Relaxed structures: Al3Ca on amorphous HfSiO4

The learned potential PET-MAD made the oxide and the electrode by melting and quenching. DFT then relaxed the atoms toward forces of 0.1 eV/Å.

A periodic stack of oxide and electrode (Al39Ca13Hf19O76Si19), relaxed in r2SCAN:
166
Lattice="10.5 0 0 0 10.5 0 0 0 26.2716" pbc="T T T"
Si 3.666 4.384 0.07
O 7.272 5.578 0.084
O 3.209 5.955 0.129
Si 6.42 6.979 0.096
O 3.246 8.595 0.104
Si 6.854 4.008 0.228
Si 2.848 10.166 0.18
O 7.354 8.203 0.515
O 0.015 6.156 0.714
O 6.722 0.503 0.84
Si 10.356 0.036 0.898
O 4.007 0.524 0.881
Si 3.626 7.271 1.014
O 1.502 10.46 1.103
O 5.223 7.001 1.195
O 3.263 3.733 1.49
O 9.611 9.259 1.507
O 7.442 3.431 1.609
Si 5.337 0.583 1.789
O 9.989 1.26 1.895
Hf 7.72 9.389 2.063
O 0.288 3.424 2.379
O 2.903 7.465 2.409
Hf 0.22 5.389 2.578
O 5.555 9.65 2.574
O 5.229 1.752 2.839
Hf 8.795 2.852 2.903
Si 3.204 3.957 3.08
O 7.98 0.664 3.317
Hf 1.038 1.472 3.295
O 2.152 5.14 3.387
O 2.719 2.499 3.678
O 9.096 4.73 3.657
O 7.445 8.234 3.67
O 0.482 6.908 3.936
O 4.541 4.161 3.968
O 4.895 6.967 4.344
Hf 2.722 7.061 4.406
O 1.157 10.412 4.355
Hf 5.336 8.904 4.477
O 10.265 2.188 4.699
O 7.633 2.734 4.723
Si 7.521 1.069 4.825
Hf 4.594 2.074 4.784
O 3.423 8.978 4.835
O 6.022 0.515 5.114
O 7.339 6.026 5.183
Si 7.719 7.607 5.167
Si 0.045 7.109 5.511
O 9.198 7.997 5.636
Hf 5.301 5.34 5.695
O 3.389 0.963 5.792
O 8.601 0.566 5.926
Hf 8.634 4.479 5.93
O 3.263 5.843 5.948
O 1.374 7.922 5.959
O 6.607 8.433 6.02
O 10.201 5.658 6.12
Hf 2.124 10.008 6.122
Si 9.881 1.548 6.199
O 5.252 3.265 6.245
O 0.607 0.81 6.938
O 9.323 2.832 7.055
Al 3.524 6.261 7.737
Al 5.416 3.144 8.058
Ca 6.047 8.422 8.232
Al 7.11 5.192 8.351
Al 1.384 0.817 8.798
Al 3.027 8.929 8.891
Al 8.753 2.867 8.97
Al 3.267 3.939 9.313
Al 4.159 0.96 9.451
Al 1.477 6.204 9.533
Al 7.026 0.871 9.621
Al 9.439 5.361 9.762
Al 0.376 8.834 9.831
Al 0.77 3.209 10.096
Al 4.427 6.37 10.302
Al 8.313 9.182 10.565
Al 7.204 6.714 10.652
Al 10.077 0.869 10.897
Ca 6.098 3.577 10.95
Al 2.323 10.439 11.23
Al 2.335 7.732 11.517
Ca 5.22 9.15 11.621
Al 9.788 7.042 12.013
Al 7.6 1.077 12.306
Ca 2.698 4.673 12.297
Al 4.086 1.595 12.381
Al 1.433 1.874 12.843
Ca 9.403 3.629 12.89
Al 5.683 5.969 12.923
Al 8.202 9.161 13.439
Ca 1.03 9.308 13.803
Al 3.487 7.049 13.973
Al 5.714 0.188 14.121
Al 8.075 6.179 14.207
Al 0.276 6.19 14.421
Al 6.173 7.979 14.648
Ca 5.634 3.405 14.738
Al 8.162 1.232 15.039
Al 3.219 1.26 14.972
Al 1.669 3.778 15.004
Al 0.363 1.449 15.435
Al 3.96 9.176 15.585
Ca 9.078 8.671 16.359
Al 5.678 0.863 16.666
Ca 9.493 4.069 16.686
Ca 2.271 6.708 16.819
Al 1.737 10.101 16.758
Al 5.987 8.498 17.279
Ca 2.86 2.561 17.739
Al 3.976 9.823 18.316
O 9.297 4.482 19.103
O 9.178 7.247 19.579
O 10.22 1.54 19.9
Hf 0.397 3.453 19.945
O 2.26 2.28 20.009
Si 8.643 5.688 19.951
O 7.055 5.639 20.16
Ca 1.531 10.473 20.175
Ca 6.408 9.213 20.303
O 4.021 4.158 20.76
O 7.828 0.754 20.875
Si 9.844 7.397 21.098
Si 9.319 1.36 21.236
O 6.216 2.85 21.197
Si 2.975 3.067 21.244
O 0.882 7.821 21.294
O 9.518 5.789 21.41
Hf 5.799 4.793 21.451
Si 6.646 1.461 21.797
O 9.225 2.901 21.794
O 1.602 3.907 21.762
O 5.535 0.292 21.897
O 8.887 8.401 21.943
O 10.074 0.35 22.225
O 3.395 2.091 22.479
O 2.065 10.027 22.535
O 4.694 6.132 22.583
O 6.535 8.015 22.64
O 7.078 4.756 23.008
Hf 2 7.951 22.974
Hf 3.925 0.266 23.182
O 7.385 1.757 23.247
Si 8.014 8.328 23.331
Si 5.219 7.393 23.41
O 4 8.511 23.356
Hf 8.454 3.614 23.563
Hf 1.384 4.001 23.805
O 1.513 6.169 23.854
Hf 0.585 0.273 23.953
O 0.531 2.246 23.979
O 7.877 9.718 24.119
O 8.639 7.2 24.288
O 0.649 8.534 24.316
O 10.01 4.707 24.378
O 5.277 0.532 24.632
O 2.52 0.209 24.948
O 5.689 7.159 24.926
Hf 7.098 0.771 25.054
O 2.836 3.775 25.104
Hf 10.367 6.645 25.087
O 7.551 2.992 25.38
O 9.927 0.329 25.646
O 5.252 4.015 26.21

A periodic stack of oxide and electrode (Al39Ca13Hf19O76Si19), relaxed in r2SCAN:
166
Lattice="10.5 0 0 0 10.5 0 0 0 26.191" pbc="T T T"
Si 1.867 7.173 0.034
O 6.131 1.065 0.249
O 10.063 0.397 0.258
O 5.053 6.653 0.477
O 3.681 10.428 0.463
O 5.865 9.062 0.63
Hf 6.928 3.112 0.766
O 1.563 8.555 0.839
Si 5.2 10.49 1.027
Hf 1.825 0.176 1.084
O 4.357 4.144 1.117
O 0.476 3.948 1.325
O 2.38 6.242 1.281
O 9.225 6.152 1.294
Si 5.53 7.75 1.519
Hf 2.399 3.747 1.632
Si 9.329 0.64 1.732
O 8.679 2.098 1.934
O 8.328 9.91 1.944
O 2.317 1.811 2.036
Hf 9.282 4.166 2.178
O 6.874 7.367 2.317
Hf 8.677 8.009 2.295
O 4.3 8.146 2.515
O 5.25 0.279 2.608
O 0.168 0.363 2.626
O 6.995 4.159 2.55
Hf 2.3 7.612 2.835
O 2.428 9.685 3.083
O 0.252 7.737 3.332
O 2.186 4.28 3.568
O 5.05 5.732 3.695
Si 6.076 4.454 3.872
O 9.462 5.015 4.106
Hf 4.446 9.851 4.113
O 5.244 3.091 4.189
Hf 1.304 0.488 4.337
O 8.579 8.47 4.35
O 2.979 7.077 4.63
O 0.787 2.327 4.78
Si 10.121 8.218 4.795
Si 4.569 6.701 4.927
Si 1.717 3.643 4.973
O 5.294 8.176 5.019
O 3.159 0.662 5.066
O 6.982 4.88 5.137
O 0.405 9.521 5.332
O 5.65 0.355 5.395
Si 9.828 5.336 5.63
Hf 4.676 2.145 5.784
O 0.848 4.709 5.921
O 10.126 6.989 5.875
O 2.982 3.356 5.953
Ca 6.992 9.238 6.148
O 4.757 5.903 6.328
O 5.737 3.176 7.05
O 8.902 5.005 6.95
Hf 6.567 4.935 7.07
Ca 2.817 5.251 7.351
Ca 9.244 7.187 8.162
Al 8.676 10.153 8.889
Ca 9.862 3.898 9.057
Al 6.313 7.034 9.223
Ca 1.753 10.309 9.573
Al 3.041 2.879 9.783
Al 4.673 0.759 9.976
Al 4.51 5.276 9.984
Al 1.006 6.596 10.211
Al 7.066 4.433 10.261
Al 7.112 1.56 10.458
Al 4.349 8.506 10.536
Al 9.676 1.24 10.751
Al 9.886 8.816 10.979
Al 7.099 8.91 10.983
Al 8.698 6.244 11.175
Al 5.03 3.093 11.564
Al 1.096 2.679 11.681
Al 2.817 4.9 11.828
Al 2.178 8.171 12.13
Al 0.267 5.129 12.561
Al 8.196 0.091 12.712
Al 0.858 0.125 12.793
Ca 5.617 6.504 12.836
Ca 4.61 0.101 13.035
Ca 8.217 3.351 12.987
Ca 9.785 7.856 14.031
Al 4.32 3.71 14.18
Al 2.338 5.882 14.211
Al 0.717 2.689 14.463
Al 2.884 8.425 14.962
Al 9.811 0.431 15.141
Al 7.081 0.672 15.11
Al 2.146 0.544 15.348
Al 10.354 5.055 15.416
Al 5.628 8.863 15.796
Al 6.376 3.968 15.856
Al 7.314 6.515 15.853
Al 4.643 1.598 15.97
Al 8.821 2.874 16.117
Al 2.474 3.886 16.24
Al 4.54 6.192 16.157
Al 1.822 6.599 16.778
Al 0.689 9.204 16.801
Al 8.332 9.291 16.771
Al 9.638 6.86 17.19
Ca 0.49 1.695 18.021
Si 3.699 2.619 18.121
Ca 3.526 9.867 18.13
Ca 6.881 1.38 18.197
O 2.599 1.733 19.179
O 4.747 3.322 19.21
Ca 9.657 8.779 19.724
O 5.367 0.808 19.987
O 7.574 2.5 20.172
O 3.708 8.964 20.269
O 0.028 1.631 20.593
O 2.108 6.719 20.642
Hf 5.655 2.715 20.834
O 4.722 6.568 20.822
O 1.951 3.985 20.98
Si 3.454 7.56 20.999
Hf 1.952 1.962 21.116
O 8.548 10.089 21.335
Hf 8.729 1.625 21.501
Hf 4.663 10.352 21.543
Si 1.635 5.441 21.563
O 7.125 5.556 21.665
O 6.159 9.048 21.805
O 3.97 2.014 21.867
O 0.093 5.664 21.94
O 2.366 0.025 22.039
Si 5.586 5.822 21.977
O 5.002 4.295 22.149
Si 7.668 9.106 22.342
O 6.628 1.422 22.412
O 8.537 7.732 22.357
O 3.25 7.952 22.637
Hf 8.8 5.738 22.723
O 8.834 3.446 22.861
O 2.611 5.53 22.948
O 1.801 2.544 23.226
O 5.215 6.627 23.344
O 9.484 1.081 23.52
Hf 3.639 3.504 23.56
O 4.504 10.334 23.709
Si 3.619 6.611 23.802
Hf 2.484 9.709 23.788
O 7.66 9.715 23.9
O 0.571 9.08 23.99
Si 9.089 2.534 24.202
Hf 6.113 0.973 24.316
O 4.968 2.526 24.471
O 8.762 5.913 24.672
Si 1.381 2.346 24.798
Hf 9.518 9.807 24.821
O 3.948 5.248 24.862
O 10.4 2.929 25.044
O 2.903 7.58 24.981
O 1.71 0.751 25.123
O 7.785 2.244 25.092
O 2.453 3.256 25.552
O 0.589 6.481 25.555
O 6.399 4.587 25.779
Si 9.501 6.595 25.923
O 9.128 8.195 26.11
Si 4.957 5.13 26.187

A periodic stack of oxide and electrode (Al39Ca13Hf19O76Si19), relaxed in r2SCAN:
166
Lattice="10.5 0 0 0 10.5 0 0 0 26.5924" pbc="T T T"
Hf 2.009 9.314 0.101
O 4.049 10.044 0.197
O 2.059 3.293 0.304
Si 9.101 9.039 0.344
Hf 7.762 4.351 0.528
O 5.829 7.938 0.461
O 8.777 0.132 0.6
O 1.662 0.465 1.076
O 4.503 1.867 1.115
Hf 0.39 4.582 1.075
O 2.947 7.896 1.332
O 7.416 2.376 1.548
Si 7.857 0.801 1.725
O 8.802 8.161 1.658
Hf 2.416 2.077 1.8
Hf 5.081 9.118 1.844
O 6.013 4.609 1.891
O 9.061 5.282 1.904
O 6.45 0.075 2.094
O 0.92 6.363 2.397
O 0.708 3.059 2.557
Hf 5.606 2.677 2.718
Si 2.154 7.406 2.665
O 8.782 0.726 3.103
O 3.646 3.248 3.096
Hf 9.407 6.904 3.084
O 3.727 9.926 3.117
O 1.357 8.783 3.22
O 5.776 7.982 3.349
Hf 5.79 5.875 3.509
O 3.268 6.905 3.756
O 1.951 1.057 3.869
O 7.604 6.444 3.897
Si 2.35 9.938 3.92
Hf 0.07 2.205 4.335
O 6.407 4.008 4.306
O 8.904 8.682 4.26
O 5.205 1.649 4.388
Si 8.819 10.291 4.452
O 8.829 2.978 4.731
Hf 3.357 2.548 5.034
O 9.991 6.325 5.021
O 10.156 0.356 5.147
Hf 6.961 8.141 5.176
O 7.412 10.291 5.281
O 5.459 6.534 5.449
O 2.481 9.331 5.422
Si 7.499 3.534 5.454
O 1.32 3.108 5.565
Hf 3.786 7.68 5.631
O 3.659 4.207 6.004
O 5.324 9.077 6.073
Hf 5.737 0.659 6.347
O 7.967 4.814 6.334
Si 9.069 6.012 6.343
O 6.729 2.511 6.435
Ca 0.491 8.392 6.416
O 3.837 1.307 6.516
O 2.311 6.781 6.526
O 8.17 7.366 6.636
Hf 1.845 4.847 6.813
O 10.268 5.683 7.416
Ca 5.214 3.866 7.736
Ca 2.515 0.914 8.283
Al 9.999 0.251 8.86
Al 0.234 5.584 9.246
Ca 6.667 8.126 9.257
Al 5.722 0.781 9.352
Al 2.506 4.27 9.381
Al 0.897 8.442 9.582
Al 0.395 2.67 9.879
Al 4.716 5.614 10.211
Al 3.743 9.425 10.297
Al 6.378 3.512 10.682
Al 9.237 7.158 10.81
Al 1.236 0.132 10.94
Al 8.993 4.285 10.851
Al 8.641 10.003 10.949
Ca 3.645 2.175 11.549
Al 7.061 6.035 11.811
Al 5.923 10.236 11.8
Ca 1.964 6.222 11.957
Al 4.888 7.599 11.99
Al 0.463 3.532 12.632
Al 10.432 8.723 12.559
Al 4.986 4.678 12.832
Al 10.307 1.009 12.92
Al 9.421 5.761 13.323
Ca 2.976 9.632 13.413
Ca 7.766 2.918 13.452
Al 8.055 10.307 13.645
Al 2.79 3.722 14.131
Al 6.097 8.495 14.182
Al 5.602 0.89 14.381
Al 0.96 7.744 14.726
Al 6.901 5.646 14.764
Al 8.689 8.132 14.97
Al 0.879 5.16 15.123
Al 0.241 2.402 15.291
Al 0.038 10.165 15.287
Al 5.208 3.504 15.388
Ca 3.876 6.582 15.373
Al 3.031 1.34 15.481
Al 9.035 4.379 15.983
Al 4.91 9.585 16.343
Al 2.274 9.144 16.546
Al 6.735 7.493 16.748
Ca 7.872 0.121 17.212
Al 5.079 1.669 17.32
Ca 2.483 3.679 17.397
Al 1.166 0.871 17.485
Ca 10.052 7.165 17.492
Ca 6.794 4.469 18.013
O 0.692 5.004 19.463
O 3.14 3.89 19.631
O 9.108 6.83 19.738
O 7.715 9.781 19.73
Hf 4.65 2.439 19.934
O 8.63 4.194 19.903
Si 9.733 5.372 20.145
O 6.21 3.639 20.325
Si 1.974 4.629 20.477
O 5.572 0.807 20.647
Si 7.128 0.397 20.791
O 8.043 1.748 20.783
Si 7.691 3.319 20.936
Hf 7.976 8.149 20.999
O 2.482 6.025 21.106
O 1.475 3.602 21.613
O 10.057 5.408 21.705
O 6.364 7.322 21.785
O 2.356 8.552 21.962
O 7.46 9.978 22.15
O 7.96 3.806 22.447
Si 2.468 7.007 22.39
O 9.31 7.804 22.412
O 3.879 3.3 22.644
O 2.109 1.344 22.715
Si 2.284 2.935 22.847
Si 10.036 6.446 22.936
O 3.959 6.8 23.095
Si 5.584 6.834 23.135
Hf 2.856 10.072 23.11
O 1.124 6.652 23.312
O 6.256 1.799 23.361
O 6.165 5.305 23.435
O 4.763 9.895 23.375
Si 7.705 4.68 23.79
Hf 6.466 0.016 23.932
O 8.966 5.701 23.97
Hf 5.113 3.268 24.203
O 1.747 3.576 24.241
O 6.143 7.707 24.404
O 2.18 9.514 24.779
O 4.102 1.777 25.132
O 7.183 3.768 25.05
O 3.941 4.499 25.347
Si 2.364 4.292 25.58
O 8.055 8.636 25.728
O 6.253 0.556 25.892
Si 6.845 7.532 25.896
O 1.421 5.48 26.166
O 7.416 6.079 26.223
Si 4.751 0.937 26.345
O 0.121 8.8 26.529
O 9.547 3.731 26.585
